Relaxed structures: Na6MgSn2

Films of Na6MgSn2 were cut with (001) or (010) faces. Each has the bulk's composition, and bare surfaces. Indices refer to the conventional cell of the ordered crystal (C2/m). The in-plane lattice was held at the bulk's, and all atoms relaxed.

Na6MgSn2 (C2/m), relaxed in PBEsol:
{"group": "C2/m", "cell": {"a": 10.412, "b": 5.472, "c": 9.271, "beta": 95.95}, "sites": [["Mg", "2a", 0, 0, 0], ["Na", "4i", 0.0187, 0.5, 0.7121], ["Na", "4i", 0.173, 0, 0.5966], ["Na", "4i", 0.1967, 0.5, 0.0625], ["Sn", "4i", 0.1621, 0, 0.2554]]}

The (001) surface of Na6MgSn2 (C2/m), 9.2 Å film, relaxed in r2SCAN:
9
Lattice="5.4901 0 0 -2.7451 5.2295 0 0 0 20.4392" pbc="T T F"
Na 2.745 4.115 6.907
Na 2.745 0.64 7.429
Sn 0 2.41 7.842
Na 2.745 2.864 9.847
Mg 0 0.968 10.22
Na 0 4.302 10.592
Sn 2.745 4.755 12.598
Na 2.745 1.296 13.01
Na 0 3.05 13.533

The (001) surface of Na6MgSn2 (C2/m), 9.2 Å film, relaxed in PBEsol:
9
Lattice="5.472 0 0 -2.736 5.2061 0 0 0 20.4392" pbc="T T F"
Na 2.736 4.117 6.902
Na 2.736 0.638 7.447
Sn 0 2.417 7.831
Na 2.736 2.846 9.853
Mg 0 0.964 10.22
Na 0 4.288 10.586
Sn 2.736 4.717 12.608
Na 2.736 1.289 12.992
Na 0 3.017 13.537

The (010) surface of Na6MgSn2 (C2/m), 10.9 Å film, relaxed in r2SCAN:
36
Lattice="9.3741 -0.0378 0 -1.1365 10.3972 0 0 0 21.2075" pbc="T T F"
Na 0.097 2.119 6.35
Mg -0.568 5.199 6.445
Na 8.14 8.24 6.35
Na 3.348 3.718 6.528
Na 4.89 6.642 6.528
Na 6.504 0.434 6.744
Sn 6.547 3.604 6.731
Sn 1.691 6.755 6.731
Na 1.734 9.925 6.744
Mg 0 0 9.047
Sn 2.153 1.699 9.003
Sn 6.085 8.66 9.003
Na 5.275 2.011 9.252
Na 8.438 3.143 9.271
Na -0.201 7.216 9.271
Na 2.963 8.348 9.252
Na 2.082 4.948 9.427
Na 6.155 5.411 9.427
Na 6.724 0.213 11.78
Na 1.514 10.147 11.78
Na 0.367 2.018 11.936
Na 7.87 8.342 11.936
Na 3.531 3.149 11.956
Na 4.706 7.21 11.956
Sn 6.653 3.462 12.204
Mg -0.568 5.199 12.16
Sn 1.585 6.898 12.204
Sn 2.259 1.557 14.477
Na 2.302 4.727 14.463
Na 5.935 5.632 14.463
Sn 5.978 8.803 14.477
Na 5.458 1.443 14.68
Na 2.779 8.916 14.68
Mg 0 0 14.762
Na 8.708 3.042 14.857
Na -0.471 7.317 14.857

The (010) surface of Na6MgSn2 (C2/m), 10.9 Å film, relaxed in PBEsol:
36
Lattice="9.2705 0.0011 0 -1.081 10.3559 0 0 0 21.2075" pbc="T T F"
Na 0.094 2.073 6.333
Na 8.096 8.284 6.333
Na 3.294 3.72 6.522
Mg -0.54 5.178 6.475
Na 4.896 6.637 6.522
Na 6.422 0.42 6.721
Sn 6.477 3.591 6.734
Sn 1.713 6.766 6.734
Na 1.768 9.937 6.721
Sn 2.15 1.724 9
Sn 6.039 8.633 9
Mg 0 0 9.067
Na 5.264 1.98 9.267
Na 8.4 3.195 9.263
Na -0.21 7.162 9.263
Na 2.925 8.377 9.267
Na 2.134 4.975 9.426
Na 6.056 5.382 9.426
Na 6.596 0.204 11.782
Na 1.594 10.153 11.782
Na 0.33 1.984 11.945
Na 3.466 3.199 11.94
Na 4.724 7.158 11.94
Na 7.859 8.373 11.945
Mg -0.54 5.178 12.14
Sn 6.58 3.455 12.207
Sn 1.61 6.902 12.207
Sn 2.253 1.588 14.474
Na 2.308 4.759 14.487
Na 5.881 5.598 14.487
Sn 5.936 8.769 14.474
Mg 0 0 14.732
Na 5.436 1.459 14.686
Na 2.753 8.898 14.686
Na 8.636 3.106 14.874
Na -0.447 7.251 14.874
